Relaxed structures: Cd2Hg2ZnTe5

Films of Cd2Hg2ZnTe5 with (100) faces were cut to different thicknesses. Each has the bulk's composition, and bare surfaces. Indices refer to the conventional cell of the ordered crystal (I-4m2). The in-plane lattice was held at the bulk's, and all atoms relaxed.

The (100) surface of Cd2Hg2ZnTe5 (I-4m2), 4.5 Å film, relaxed in HSE06:
20
Lattice="4.5772 0 0 0 32.4811 0 0 0 15.2651" pbc="T T F"
Te 0 8.339 6.181
Te 0 21.317 6.223
Te 0 27.838 6.213
Te 0 1.731 6.276
Te 0 15.015 6.378
Hg 2.289 9.539 7.232
Cd 2.289 29.061 7.223
Cd 2.289 2.931 7.31
Zn 2.289 16.017 7.307
Hg 2.289 22.496 7.29
Hg 0 6.256 7.975
Cd 0 12.82 8.042
Cd 0 19.172 7.955
Hg 0 25.78 8.033
Zn 0 32.258 7.958
Te 2.289 31.255 8.888
Te 2.289 5.077 9.042
Te 2.289 17.972 8.99
Te 2.289 11.598 9.052
Te 2.289 24.58 9.084

The (100) surface of Cd2Hg2ZnTe5 (I-4m2), 4.5 Å film, relaxed in PBEsol:
20
Lattice="4.5302 0 0 0 32.14 0 0 0 15.2651" pbc="T T F"
Te 0 1.621 6.246
Te 0 8.288 6.216
Te 0 27.64 6.217
Te 0 14.886 6.281
Te 0 21.031 6.281
Cd 2.265 2.827 7.273
Hg 2.265 9.486 7.278
Zn 2.265 15.838 7.256
Hg 2.265 22.229 7.333
Cd 2.265 28.819 7.276
Hg 0 6.159 7.932
Cd 0 12.749 7.989
Cd 0 18.897 7.992
Hg 0 25.556 7.987
Zn 0 31.908 8.009
Te 2.265 4.961 8.984
Te 2.265 11.57 9.048
Te 2.265 17.692 9.019
Te 2.265 24.358 9.049
Te 2.265 30.956 8.984

The (100) surface of Cd2Hg2ZnTe5 (I-4m2), 4.5 Å film, relaxed in r2SCAN:
20
Lattice="4.5698 0 0 0 32.5084 0 0 0 15.2651" pbc="T T F"
Te 0 8.338 6.154
Te 0 21.336 6.205
Te 0 27.862 6.214
Te 0 1.737 6.279
Te 0 15.047 6.39
Hg 2.285 9.538 7.233
Cd 2.285 29.081 7.24
Cd 2.285 2.931 7.333
Zn 2.285 16.034 7.323
Hg 2.285 22.511 7.305
Cd 0 19.185 7.932
Zn 0 32.289 7.942
Hg 0 6.257 7.96
Cd 0 12.827 8.025
Hg 0 25.793 8.033
Te 2.285 31.301 8.875
Te 2.285 17.991 8.986
Te 2.285 5.082 9.06
Te 2.285 11.608 9.051
Te 2.285 24.592 9.111

The (100) surface of Cd2Hg2ZnTe5 (I-4m2), 6.8 Å film, relaxed in HSE06:
30
Lattice="4.5772 0 0 0 32.4811 0 0 0 17.5302" pbc="T T F"
Te 0 8.144 6.269
Te 0 14.841 6.319
Te 0 21.041 6.281
Te 0 27.653 6.252
Te 0 1.442 6.405
Hg 2.289 9.54 6.949
Cd 2.289 29.061 6.921
Cd 2.289 2.884 6.988
Zn 2.289 15.994 6.987
Hg 2.289 22.432 6.977
Zn 0 0.203 8.765
Te 2.289 5.043 8.765
Hg 0 6.815 8.765
Te 2.289 11.66 8.765
Cd 0 13.397 8.765
Te 2.289 17.922 8.765
Cd 0 19.664 8.765
Te 2.289 24.572 8.765
Hg 0 26.349 8.765
Te 2.289 31.165 8.765
Cd 2.289 2.884 10.543
Zn 2.289 15.994 10.543
Hg 2.289 9.54 10.581
Hg 2.289 22.432 10.553
Cd 2.289 29.061 10.609
Te 0 1.442 11.126
Te 0 14.841 11.211
Te 0 21.041 11.249
Te 0 8.144 11.261
Te 0 27.653 11.278

The (100) surface of Cd2Hg2ZnTe5 (I-4m2), 6.8 Å film, relaxed in PBEsol:
30
Lattice="4.5302 0 0 0 32.14 0 0 0 17.5302" pbc="T T F"
Te 0 8.053 6.275
Te 0 14.686 6.328
Te 0 20.796 6.295
Te 0 27.364 6.255
Te 0 1.405 6.421
Cd 2.265 2.831 7.048
Hg 2.265 9.443 6.994
Zn 2.265 15.811 7.033
Hg 2.265 22.18 7.029
Cd 2.265 28.749 6.973
Zn 0 0.21 8.765
Te 2.265 5.006 8.765
Hg 0 6.767 8.765
Te 2.265 11.574 8.765
Cd 0 13.291 8.765
Te 2.265 17.742 8.765
Cd 0 19.463 8.765
Te 2.265 24.339 8.765
Hg 0 26.105 8.765
Te 2.265 30.862 8.765
Cd 2.265 2.831 10.482
Hg 2.265 9.443 10.537
Zn 2.265 15.811 10.497
Hg 2.265 22.18 10.501
Cd 2.265 28.749 10.558
Te 0 1.405 11.109
Te 0 14.686 11.203
Te 0 20.796 11.235
Te 0 8.053 11.255
Te 0 27.364 11.276

The (100) surface of Cd2Hg2ZnTe5 (I-4m2), 6.8 Å film, relaxed in r2SCAN:
30
Lattice="4.5698 0 0 0 32.5084 0 0 0 17.5302" pbc="T T F"
Te 0 27.683 6.234
Te 0 8.151 6.255
Te 0 14.869 6.315
Te 0 21.038 6.28
Te 0 1.425 6.414
Cd 2.285 29.081 6.942
Cd 2.285 2.866 7.025
Hg 2.285 9.548 6.974
Zn 2.285 15.996 7.011
Hg 2.285 22.434 7.011
Zn 0 0.201 8.765
Te 2.285 5.053 8.765
Hg 0 6.854 8.765
Te 2.285 11.695 8.765
Cd 0 13.439 8.765
Te 2.285 17.926 8.765
Cd 0 19.677 8.765
Te 2.285 24.608 8.765
Hg 0 26.412 8.765
Te 2.285 31.2 8.765
Cd 2.285 2.866 10.505
Zn 2.285 15.996 10.519
Hg 2.285 22.434 10.519
Hg 2.285 9.548 10.556
Cd 2.285 29.081 10.588
Te 0 1.425 11.116
Te 0 14.869 11.216
Te 0 8.151 11.276
Te 0 21.038 11.25
Te 0 27.683 11.297

The (100) surface of Cd2Hg2ZnTe5 (I-4m2), 9.1 Å film, relaxed in HSE06:
40
Lattice="4.5772 0 0 0 32.4811 0 0 0 19.7954" pbc="T T F"
Te 0 27.684 6.13
Te 0 8.259 6.158
Te 0 1.436 6.296
Te 0 14.911 6.333
Te 0 21.029 6.268
Cd 2.289 28.998 7.007
Cd 2.289 2.799 7.057
Hg 2.289 9.558 7.068
Hg 2.289 22.349 7.121
Zn 2.289 15.97 7.152
Hg 0 6.629 8.404
Hg 0 26.086 8.403
Zn 0 0.095 8.558
Cd 0 13.239 8.593
Cd 0 19.528 8.633
Te 2.289 4.971 8.789
Te 2.289 31.119 8.793
Te 2.289 11.583 8.935
Te 2.289 24.472 8.895
Te 2.289 17.853 8.971
Te 0 1.613 10.824
Te 0 8.232 10.9
Te 0 27.824 10.86
Te 0 14.879 11.002
Te 0 21.212 11.006
Cd 2.289 3.287 11.162
Zn 2.289 16.336 11.237
Cd 2.289 29.48 11.203
Hg 2.289 9.845 11.393
Hg 2.289 22.87 11.391
Zn 0 32.21 12.643
Hg 0 6.108 12.675
Cd 0 19.04 12.738
Hg 0 25.799 12.728
Cd 0 12.758 12.788
Te 2.289 4.788 13.527
Te 2.289 17.677 13.499
Te 2.289 31.152 13.463
Te 2.289 24.499 13.637
Te 2.289 11.444 13.665

The (100) surface of Cd2Hg2ZnTe5 (I-4m2), 9.1 Å film, relaxed in PBEsol:
40
Lattice="4.5302 0 0 0 32.14 0 0 0 19.7954" pbc="T T F"
Te 0 8.163 6.171
Te 0 27.4 6.152
Te 0 1.405 6.329
Te 0 20.785 6.29
Te 0 14.755 6.353
Cd 2.265 2.746 7.133
Hg 2.265 9.448 7.108
Cd 2.265 28.686 7.066
Zn 2.265 15.784 7.201
Hg 2.265 22.093 7.178
Hg 0 6.576 8.432
Hg 0 25.845 8.44
Zn 0 0.101 8.578
Cd 0 13.123 8.611
Cd 0 19.321 8.649
Te 2.265 4.923 8.818
Te 2.265 30.811 8.815
Te 2.265 24.225 8.917
Te 2.265 11.478 8.951
Te 2.265 17.663 8.988
Te 0 1.593 10.807
Te 0 27.548 10.844
Te 0 8.155 10.878
Te 0 14.741 10.981
Te 0 20.993 10.977
Cd 2.265 3.251 11.147
Zn 2.265 16.171 11.217
Cd 2.265 29.193 11.184
Hg 2.265 9.775 11.355
Hg 2.265 22.646 11.364
Hg 0 6.023 12.617
Zn 0 31.854 12.594
Cd 0 12.616 12.729
Cd 0 18.816 12.663
Hg 0 25.518 12.688
Te 2.265 30.825 13.442
Te 2.265 4.715 13.505
Te 2.265 17.475 13.466
Te 2.265 11.33 13.643
Te 2.265 24.233 13.625

The (100) surface of Cd2Hg2ZnTe5 (I-4m2), 9.1 Å film, relaxed in r2SCAN:
40
Lattice="4.5698 0 0 0 32.5084 0 0 0 19.7954" pbc="T T F"
Te 0 8.285 6.138
Te 0 27.731 6.108
Te 0 1.42 6.313
Te 0 14.948 6.33
Te 0 21.039 6.265
Cd 2.285 29.017 7.043
Cd 2.285 2.772 7.108
Hg 2.285 9.572 7.109
Zn 2.285 15.976 7.173
Hg 2.285 22.353 7.168
Hg 0 6.628 8.358
Hg 0 26.097 8.355
Zn 0 0.092 8.567
Cd 0 13.264 8.582
Cd 0 19.535 8.622
Te 2.285 4.972 8.805
Te 2.285 31.157 8.805
Te 2.285 24.499 8.921
Te 2.285 11.613 8.963
Te 2.285 17.86 8.976
Te 0 1.605 10.819
Te 0 27.867 10.833
Te 0 8.245 10.874
Te 0 14.903 10.99
Te 0 21.226 10.991
Cd 2.285 3.281 11.173
Zn 2.285 16.346 11.228
Cd 2.285 29.518 11.214
Hg 2.285 9.843 11.44
Hg 2.285 22.882 11.437
Hg 0 6.099 12.627
Zn 0 32.23 12.623
Cd 0 19.027 12.687
Hg 0 25.827 12.686
Cd 0 12.763 12.752
Te 2.285 4.784 13.531
Te 2.285 17.674 13.482
Te 2.285 31.202 13.465
Te 2.285 11.477 13.688
Te 2.285 24.539 13.657
